Relaxed surfaces of TiTa3Si2 (Cmmm)

Miller indices refer to the conventional cell with roughly a = 5.0 Å, b = 8.7 Å, c = 8.7 Å. A slab's termination, or an adsorbate's site, needn't be the most stable one. Unless it was free, the lattice is the bulk crystal's, which may come from another functional.

A (001) slab (8 Si, 12 Ta and 4 Ti atoms), relaxed in r2SCAN with the first 12 atoms held:
24
Lattice="5.0169 0 0 2.4985 4.3505 0 0 0 30.9412" pbc="T T F"
Ta 0 0 11.798
Si 2.508 0 12.616
Si 1.249 2.175 12.616
Ta 3.758 2.175 13.359
Ti 1.209 0.7 14.767
Ti 6.307 3.651 14.767
Ta 3.758 2.175 16.174
Si 2.508 0 16.918
Si 1.249 2.175 16.918
Ta 0 0 17.735
Ta 2.526 1.462 19.129
Ta 4.99 2.888 19.129
Ta 3.758 2.175 7.794
Si 2.508 0 8.06
Si 1.249 2.175 8.06
Ta 0 0 9.069
Ta 2.525 1.462 10.369
Ta 4.99 2.889 10.369
Ta 0 0 20.544
Si 2.508 0 21.323
Si 1.249 2.175 21.323
Ta 3.758 2.175 22.204
Ti 1.189 0.688 23.338
Ti 6.326 3.662 23.338

A (110) slab (12 Si, 18 Ta and 6 Ti atoms), relaxed in r2SCAN with the first 12 atoms held:
36
Lattice="5.0169 0 0 0 8.7244 0 0 0 27.1889" pbc="T T F"
Ti 3.789 0 11.8
Si 2.489 2.151 12.5
Ta 4.997 2.969 12.5
Ta 4.997 5.756 12.5
Si 2.489 6.573 12.5
Ti 1.189 0 13.2
Ta 2.506 4.362 13.962
Ta 3.738 1.408 14.675
Si 1.229 2.151 14.675
Si 1.229 6.573 14.675
Ta 3.738 7.317 14.675
Ta 4.97 4.362 15.388
Ti 1.281 0 7.823
Si 4.918 2.168 7.955
Si 4.918 6.557 7.955
Ta 2.363 2.973 8.315
Ta 2.363 5.751 8.315
Ti 3.759 0 8.915
Ta 4.999 4.362 9.442
Ta 1.227 1.433 10.303
Si 3.761 2.172 10.332
Si 3.761 6.552 10.332
Ta 1.227 7.292 10.303
Ta 2.417 4.362 11.031
Ti 1.323 0 16.163
Si 4.976 2.138 16.853
Ta 2.495 2.93 16.879
Ta 2.495 5.795 16.879
Si 4.976 6.587 16.853
Ti 3.715 0 17.742
Ta 4.99 4.362 18.305
Ta 1.358 1.408 18.859
Ta 1.358 7.316 18.859
Si 3.825 2.136 19.239
Si 3.825 6.589 19.239
Ta 2.472 4.362 19.326

A (111) slab (12 Si, 18 Ta and 6 Ti atoms), relaxed in r2SCAN:
36
Lattice="5.0169 0 0 -2.4985 9.749 0 0 0 25.3277" pbc="T T F"
Si 2.503 1.885 7.636
Ti -1.428 9.395 7.611
Ta 2.535 4.459 7.686
Si -1.246 6.846 7.656
Ta -0.011 2.658 8.239
Ta 1.262 7.506 8.256
Ta -0.002 5.141 9.328
Ta 3.745 0.261 9.385
Si 1.248 0.968 9.741
Si 2.522 5.892 9.789
Ta 2.527 3.233 10.073
Ti -1.217 8.124 10.084
Ta -0.043 2.621 11.35
Ti 1.193 7.507 11.332
Si 1.246 4.912 11.685
Si 2.501 9.741 11.671
Ta 2.49 0.716 12.044
Ta -1.258 5.577 12.051
Ta 2.507 3.209 13.284
Ta -1.26 8.096 13.276
Si 1.252 8.761 13.642
Si -0.002 3.933 13.657
Ta 0.023 1.304 13.978
Ti 1.306 6.167 13.995
Ti -1.302 5.55 15.243
Ta 2.47 0.692 15.255
Si -0.023 7.782 15.538
Si 3.75 2.957 15.587
Ta 1.252 3.664 15.943
Ta 2.501 8.533 16
Ta -0.009 1.267 17.088
Ta 1.237 6.167 17.072
Ta -0.036 9.215 17.641
Si 2.494 2.04 17.692
Ti -1.09 4.279 17.716
Si -1.272 6.828 17.672

A (131) slab (20 Si, 30 Ta and 10 Ti atoms), relaxed in r2SCAN:
60
Lattice="8.701 0 0 -4.3448 9.0779 0 0 0 25.7651" pbc="T T F"
Si 0.054 1.429 7.376
Si 2.245 5.981 7.373
Ta 4.286 2.238 7.9
Ta -2.243 6.74 7.88
Ta 1.521 3.444 8.149
Ti 0.67 8.041 8.114
Ta -1.479 3.498 8.176
Ti 3.684 7.958 8.235
Si 6.538 1.01 8.38
Si 0.032 5.603 8.445
Ta 2.123 0.366 8.493
Ta 4.332 4.904 8.488
Si 4.328 0.65 9.883
Si -2.174 5.246 9.921
Ta -0.066 1.464 10.067
Ta 2.136 6.004 10.073
Ta 2.848 2.797 10.449
Ti 5.057 7.336 10.442
Ta 5.825 2.715 10.456
Ti -0.69 7.281 10.479
Ta 0.014 4.159 10.815
Ta 2.168 8.707 10.806
Si 2.16 0.332 11.08
Si 4.342 4.91 11.098
Si 2.153 4.592 12.305
Si 4.325 9.063 12.282
Ta 4.35 0.784 12.502
Ta -2.181 5.307 12.516
Ta 7.227 2.125 12.84
Ti 0.678 6.678 12.818
Ta 1.44 2.101 12.925
Ti 3.644 6.626 12.947
Ta -2.198 7.996 13.249
Ta 4.316 3.442 13.263
Si -0.003 4.241 13.483
Si 2.169 8.712 13.46
Si 6.507 3.894 14.685
Si -0.021 8.393 14.667
Ta 8.653 0.067 14.95
Ta 2.154 4.597 14.959
Ta 5.819 1.428 15.316
Ta 2.842 1.511 15.309
Ti -0.735 5.968 15.323
Ti 5.012 6.023 15.287
Ta 0.031 2.762 15.698
Ta 2.186 7.3 15.692
Si -2.205 8.058 15.844
Si 4.338 3.576 15.882
Ta 6.544 3.86 17.273
Si 4.29 7.7 17.32
Ta -0.011 8.4 17.277
Si 2.128 3.216 17.385
Ti 0.638 5.346 17.53
Ta 1.445 0.728 17.589
Ta 7.146 0.782 17.616
Ti 3.652 5.262 17.651
Ta 4.38 1.988 17.865
Ta -2.136 6.563 17.885
Si -0.089 2.797 18.389
Si 2.077 7.322 18.392

A (010) slab (12 Si, 18 Ta and 6 Ti atoms), relaxed in r2SCAN with the first 12 atoms held:
36
Lattice="5.0268 0 0 0 8.7244 0 0 0 26.5293" pbc="T T F"
Ti 2.513 0 11.792
Ta 0 4.362 11.819
Si 1.257 2.151 12.566
Si 3.77 2.151 12.566
Si 1.257 6.573 12.566
Si 3.77 6.573 12.566
Ti 0 0 13.341
Ta 2.513 4.362 13.314
Ta 2.513 1.408 14.737
Ta 0 2.969 14.737
Ta 0 5.756 14.737
Ta 2.513 7.317 14.737
Ti 0 0 7.651
Ta 2.513 4.362 7.772
Si 1.263 2.146 8.131
Si 3.764 2.146 8.131
Si 1.263 6.579 8.131
Si 3.764 6.579 8.131
Ta 0 4.362 9.03
Ti 2.513 0 9.089
Ta 0 1.403 10.369
Ta 2.513 2.957 10.369
Ta 2.513 5.768 10.369
Ta 0 7.321 10.369
Ti 0 0 16.168
Ta 2.513 4.362 16.172
Si 1.257 2.15 16.889
Si 3.77 2.15 16.889
Si 1.257 6.574 16.889
Si 3.77 6.574 16.889
Ti 2.513 0 17.843
Ta 0 4.362 17.821
Ta 2.513 2.992 18.938
Ta 2.513 5.732 18.938
Ta 0 1.413 18.956
Ta 0 7.311 18.956

A (112) slab (16 Si, 24 Ta and 8 Ti atoms), relaxed in r2SCAN:
48
Lattice="5.0169 0 0 0.0198 12.3216 0 0 0 27.2639" pbc="T T F"
Si 0.037 10.769 7.361
Ta 4.957 0.896 8.154
Ta 2.461 11.305 8.161
Ta 1.242 8.724 8.606
Ti 3.825 6.583 8.7
Si 1.257 3.16 8.839
Si 3.764 9.166 8.771
Ta 3.778 3.675 9.601
Ti 1.22 5.643 9.571
Ta 2.496 1.026 9.911
Ta 5.024 11.234 10.031
Si 5.014 1.595 10.59
Si 2.506 7.696 10.557
Ta 2.501 10.279 11.011
Ta 4.991 8.316 11.079
Ta 3.741 5.607 11.534
Ti 1.285 3.616 11.586
Si 3.744 0.049 12.08
Si 1.232 6.18 12.089
Ta 1.238 0.587 12.642
Ti 3.688 2.613 12.595
Ta 2.539 8.234 13.134
Ta 5.032 10.259 13.077
Si 4.996 4.623 13.63
Si 2.519 10.837 13.634
Ta 4.976 7.226 14.129
Ta 2.483 5.201 14.187
Ta 1.241 2.552 14.622
Ti 3.807 0.525 14.668
Si 3.752 3.089 15.184
Si 1.266 9.28 15.175
Ta 3.774 9.853 15.73
Ti 1.213 11.844 15.678
Ta 2.524 7.144 16.185
Ta 5.014 5.181 16.253
Si 2.482 1.544 16.673
Si 5.009 7.764 16.707
Ta 2.491 4.226 17.233
Ta 5 2.112 17.353
Ti 1.279 9.817 17.693
Ta 3.738 11.786 17.663
Si 1.241 12.3 18.425
Si 3.751 6.294 18.493
Ti 3.691 8.878 18.564
Ta 1.256 6.736 18.658
Ta 2.539 2.243 19.11
Ta 0.037 4.155 19.103
Si 2.462 4.691 19.903

A (113) slab (20 Si, 30 Ta and 10 Ti atoms), relaxed in r2SCAN:
60
Lattice="5.0169 0 0 -2.4787 15.6989 0 0 0 25.8296" pbc="T T F"
Si 3.796 5.513 7.425
Si 2.539 13.351 7.376
Ti 1.318 8.965 7.843
Ta 2.542 1.15 7.882
Ta -0.007 3.14 8.144
Ta -1.257 11.077 8.187
Ta -0.029 13.77 8.196
Ta 1.198 5.886 8.252
Si 2.521 3.67 8.433
Si 1.265 11.498 8.413
Ta 5.006 0.005 8.51
Ti 3.749 7.84 8.516
Si -0.001 9.663 9.885
Si 1.242 1.861 9.964
Ti 3.802 5.387 10.107
Ta 2.536 13.247 10.081
Ta -0.008 15.281 10.433
Ta 3.734 2.323 10.513
Ta 1.246 7.426 10.456
Ta 2.482 10.171 10.509
Ti 1.232 4.275 10.828
Ta 0.003 12.101 10.838
Si 4.984 0.048 11.128
Si 3.754 7.864 11.097
Si 2.501 6.032 12.304
Si 1.26 13.918 12.336
Ti 1.302 1.805 12.541
Ta 0.045 9.682 12.525
Ta 2.53 11.662 12.845
Ta 3.769 3.822 12.88
Ta -1.251 14.34 12.95
Ta -0.012 6.5 12.985
Ti 3.695 0.659 13.288
Ta 2.473 8.48 13.304
Si 1.259 4.244 13.494
Si 0.017 12.13 13.526
Si 0.013 2.416 14.702
Si -1.236 10.299 14.733
Ta 2.515 6.061 14.992
Ti 1.286 13.887 15.001
Ta 1.263 0.14 15.316
Ta 0.037 7.991 15.321
Ta 2.526 2.882 15.396
Ta 1.273 10.736 15.374
Ta -0.018 4.915 15.749
Ti -1.284 12.776 15.723
Si 3.756 0.602 15.866
Si 2.519 8.499 15.945
Ta -0.009 2.458 17.32
Ti -1.231 10.322 17.313
Si 1.254 6.664 17.416
Si -0.003 14.492 17.396
Ta 2.547 4.392 17.634
Ta 3.775 7.085 17.642
Ta 1.32 12.276 17.578
Ta 2.525 15.022 17.686
Ta 2.455 1.313 17.947
Ti 1.201 9.197 17.987
Si -1.278 12.649 18.404
Si -0.021 4.812 18.454

A (130) slab (20 Si, 30 Ta and 10 Ti atoms), relaxed in r2SCAN with the first 24 atoms held:
60
Lattice="8.701 0 0 0 8.7244 0 0 0 26.2528" pbc="T T F"
Ta 2.877 4.362 11.236
Si 4.339 2.151 11.257
Ta 8.69 2.969 11.257
Ta 5.801 4.362 11.277
Ta 8.69 5.756 11.257
Si 4.339 6.573 11.257
Ti 0.685 0 12.467
Ta 6.511 1.408 12.511
Si 2.161 2.151 12.511
Si 2.161 6.573 12.511
Ta 6.511 7.317 12.511
Ti 3.637 0 12.555
Ta 7.222 4.362 13.745
Si 8.684 2.151 13.765
Ta 4.333 2.969 13.765
Ta 1.445 4.362 13.786
Ta 4.333 5.756 13.765
Si 8.684 6.573 13.765
Ti 5.03 0 14.975
Ta 2.155 1.408 15.019
Si 6.506 2.151 15.019
Si 6.506 6.573 15.019
Ta 2.155 7.317 15.019
Ti 7.981 0 15.064
Si 2.262 2.135 7.404
Si 2.262 6.589 7.404
Ti 0.704 0 7.606
Ti 3.667 0 7.676
Ta 6.388 1.268 7.675
Ta 6.388 7.456 7.675
Si 0.002 2.253 8.587
Si 0.002 6.472 8.587
Ta 4.342 2.898 8.78
Ta 1.609 4.362 8.757
Ta 7.134 4.362 8.811
Ta 4.342 5.826 8.78
Ti 5.058 0 9.994
Ti 8.051 0 10.03
Ta 2.118 1.391 9.989
Si 6.548 2.145 10.035
Si 6.548 6.579 10.035
Ta 2.118 7.334 9.989
Si 4.305 2.154 16.258
Ta 0.019 2.969 16.285
Ta 2.822 4.362 16.253
Ta 5.819 4.362 16.268
Ta 0.019 5.756 16.285
Si 4.305 6.57 16.258
Ti 0.531 0 17.47
Ta 6.518 1.485 17.511
Ta 6.518 7.239 17.511
Ti 3.757 0 17.563
Si 2.141 2.071 17.696
Si 2.141 6.653 17.696
Ta 4.418 3.104 18.623
Ta 4.418 5.62 18.623
Ta 1.423 4.362 18.657
Ta 7.155 4.362 18.663
Si 8.593 2.217 18.873
Si 8.593 6.507 18.873

A (201) slab (20 Si, 30 Ta and 10 Ti atoms), relaxed in r2SCAN with the first 21 atoms held:
60
Lattice="8.6838 0 0 -4.3419 9.0793 0 0 0 26.7662" pbc="T T F"
Ti 1.396 1.392 11.459
Ti 7.287 1.392 11.459
Ta 4.342 0.039 11.848
Si 2.171 3.807 12.071
Si 6.513 3.807 12.071
Ta 4.342 7.618 12.28
Ta -1.423 6.279 12.666
Ta 1.423 6.279 12.666
Ta 4.342 4.94 13.052
Si -2.171 8.752 13.262
Si 2.171 8.752 13.262
Ta 0 3.44 13.484
Ti 2.946 2.087 13.874
Ti 5.738 2.087 13.874
Ta 0 0.735 14.263
Si 2.171 4.502 14.486
Si 6.513 4.502 14.486
Ta 0 8.314 14.696
Ta -2.918 6.975 15.081
Ta 2.918 6.975 15.081
Ta 0 5.636 15.467
Ta 4.342 6.025 7.814
Ta -1.439 4.91 8.018
Ta 1.439 4.91 8.018
Ta 4.342 3.51 8.308
Si -2.183 7.399 8.28
Si 2.183 7.399 8.28
Ta 0 2.127 8.809
Ti 2.947 0.725 9.145
Ti 5.737 0.725 9.145
Ta 4.342 8.455 9.447
Si 2.182 3.097 9.656
Si 6.502 3.097 9.656
Ta 0 6.975 9.684
Ta 2.904 5.589 10.262
Ta 5.78 5.589 10.262
Ta 0 4.275 10.667
Si -2.159 8.042 10.825
Si 2.159 8.042 10.825
Ta 4.342 2.75 11.095
Si 2.185 0.374 15.695
Si 6.499 0.374 15.695
Ta 4.342 4.075 15.903
Ti 1.387 2.768 16.31
Ti 7.297 2.768 16.31
Ta 4.342 1.368 16.828
Si -2.174 5.189 16.867
Si 2.174 5.189 16.867
Ta 4.342 9.007 17.096
Ta -1.427 7.637 17.462
Ta 1.427 7.637 17.462
Ta 4.342 6.267 17.869
Si 2.177 0.982 18.253
Si 6.507 0.982 18.253
Ta 0 4.918 18.251
Ti 2.912 3.42 18.525
Ti 5.772 3.42 18.525
Ta 0 2.24 18.687
Si -2.2 5.817 19.22
Si 2.2 5.817 19.22

A (100) slab (20 Si, 30 Ta and 10 Ti atoms), relaxed in r2SCAN:
60
Lattice="8.6838 0 0 0 8.7244 0 0 0 27.467" pbc="T T F"
Si 2.147 2.183 7.575
Si 6.536 2.183 7.575
Ta 4.342 1.412 8.751
Ta 0 3.029 8.778
Ta 2.944 4.376 8.791
Ta 5.74 4.376 8.791
Ta 0 5.772 8.801
Ti 1.404 8.71 8.777
Ti 7.28 8.71 8.777
Ta 4.342 7.316 8.865
Si 2.162 6.565 9.922
Si 6.522 6.565 9.922
Si 2.167 2.145 9.975
Si 6.516 2.145 9.975
Ta 0 1.409 11.221
Ta 4.342 2.949 11.205
Ta 1.431 4.36 11.229
Ta 7.253 4.36 11.229
Ta 4.342 5.787 11.216
Ta 0 7.288 11.218
Ti 2.947 8.714 11.207
Ti 5.737 8.714 11.207
Si 2.176 2.146 12.483
Si 6.508 2.146 12.483
Si 2.17 6.574 12.473
Si 6.514 6.574 12.473
Ti 1.382 0 13.734
Ti 7.301 0 13.734
Ta 4.342 1.398 13.741
Ta 0 2.972 13.731
Ta 2.931 4.362 13.734
Ta 5.753 4.362 13.734
Ta 0 5.752 13.736
Ta 4.342 7.326 13.726
Si 2.17 2.15 14.994
Si 6.514 2.15 14.994
Si 2.176 6.578 14.984
Si 6.508 6.578 14.984
Ta 0 1.436 16.249
Ta 1.431 4.364 16.238
Ta 7.253 4.364 16.238
Ta 0 7.316 16.246
Ti 2.947 0.011 16.26
Ti 5.737 0.011 16.26
Ta 4.342 2.937 16.251
Ta 4.342 5.776 16.262
Si 2.162 2.16 17.545
Si 6.522 2.16 17.545
Si 2.167 6.58 17.492
Si 6.516 6.58 17.492
Ta 4.342 1.409 18.602
Ti 1.404 0.014 18.69
Ti 7.28 0.014 18.69
Ta 0 2.952 18.666
Ta 2.944 4.349 18.676
Ta 5.74 4.349 18.676
Ta 0 5.696 18.689
Ta 4.342 7.312 18.716
Si 2.147 6.541 19.892
Si 6.536 6.541 19.892

A (130) slab (40 Si, 60 Ta and 20 Ti atoms), relaxed in r2SCAN:
120
Lattice="8.701 0 0 0 17.4489 0 0 0 27.4836" pbc="T T F"
Si 4.429 2.203 7.425
Si 4.429 6.521 7.425
Ta 2.907 4.362 7.619
Ta 5.856 4.362 7.648
Ta 8.612 3.116 7.672
Ta 8.612 5.609 7.672
Si 2.19 2.095 8.561
Si 2.19 6.63 8.561
Si 2.238 10.834 8.588
Si 2.238 15.339 8.588
Ti 0.652 0.05 8.784
Ta 6.489 1.488 8.808
Ta 6.489 7.237 8.808
Ti 0.652 8.674 8.784
Ti 3.683 0.001 8.902
Ti 3.683 8.723 8.902
Ta 6.396 10.011 8.882
Ta 6.396 16.162 8.882
Si 8.688 10.962 9.739
Si 8.688 15.211 9.739
Ta 1.573 13.087 9.913
Ta 4.3 2.971 10.016
Ta 1.505 4.362 10.044
Ta 7.19 4.362 10.04
Ta 4.3 5.753 10.016
Ta 4.322 11.61 9.953
Ta 7.135 13.087 10.001
Ta 4.322 14.564 9.953
Si 0.005 2.177 10.05
Si 0.005 6.548 10.05
Ti 5.049 0.001 11.202
Ta 2.165 1.418 11.227
Ta 2.165 7.306 11.227
Ti 5.049 8.724 11.202
Ti 8.001 8.787 11.243
Ta 2.099 10.105 11.169
Si 6.508 10.888 11.233
Si 6.508 15.285 11.233
Ta 2.099 16.069 11.169
Ti 8.001 17.386 11.243
Si 6.517 2.157 11.304
Si 6.517 6.568 11.304
Si 4.297 10.864 12.448
Ta 8.692 11.692 12.408
Ta 2.826 13.087 12.361
Ta 8.692 14.481 12.408
Si 4.297 15.31 12.448
Si 4.325 2.151 12.542
Ta 2.86 4.362 12.514
Si 4.325 6.574 12.542
Ta 5.766 13.087 12.487
Ta 8.696 2.985 12.558
Ta 5.771 4.362 12.588
Ta 8.696 5.74 12.558
Ti 0.665 0.015 13.667
Ti 0.665 8.709 13.667
Ta 6.488 10.124 13.704
Si 2.134 10.865 13.696
Si 2.134 15.308 13.696
Ta 6.488 16.049 13.704
Ta 6.511 1.4 13.78
Si 2.165 2.141 13.788
Si 2.165 6.584 13.788
Ta 6.511 7.324 13.78
Ti 3.634 8.74 13.816
Ti 3.634 17.434 13.816
Si 8.675 10.875 14.941
Ta 4.303 11.709 14.926
Ta 7.229 13.087 14.895
Ta 4.303 14.464 14.926
Si 8.675 15.298 14.941
Si 0.002 2.139 15.036
Ta 7.234 4.362 14.997
Si 0.002 6.585 15.036
Ta 1.439 13.087 14.969
Ta 4.308 2.968 15.076
Ta 1.473 4.362 15.122
Ta 4.308 5.757 15.076
Ti 4.999 0.062 16.241
Ti 4.999 8.662 16.241
Si 6.483 10.881 16.18
Si 6.483 15.292 16.18
Ti 7.951 -0.001 16.282
Ta 2.2 1.38 16.315
Si 6.492 2.164 16.25
Si 6.492 6.56 16.25
Ta 2.2 7.344 16.315
Ti 7.951 8.725 16.282
Ta 2.134 10.143 16.257
Ta 2.134 16.03 16.257
Si 4.294 10.901 17.433
Ta 2.794 13.087 17.439
Ta 5.81 13.087 17.443
Si 4.294 15.272 17.433
Ta 8.678 2.885 17.53
Ta 5.865 4.362 17.483
Ta 8.678 5.839 17.53
Ta 8.7 11.696 17.468
Ta 8.7 14.477 17.468
Ta 2.726 4.362 17.57
Si 4.311 2.238 17.745
Si 4.311 6.487 17.745
Ti 0.616 -0.001 18.582
Ta 6.604 1.287 18.602
Ta 6.604 7.438 18.602
Ti 0.616 8.725 18.582
Ti 3.647 8.775 18.699
Ta 6.511 10.212 18.675
Ta 6.511 15.961 18.675
Ti 3.647 17.399 18.699
Si 2.061 2.11 18.896
Si 2.061 6.615 18.896
Si 2.109 10.819 18.923
Si 2.109 15.354 18.923
Ta 4.388 11.84 19.812
Ta 7.144 13.087 19.836
Ta 4.388 14.333 19.812
Ta 1.392 13.087 19.865
Si 8.571 10.927 20.059
Si 8.571 15.246 20.059
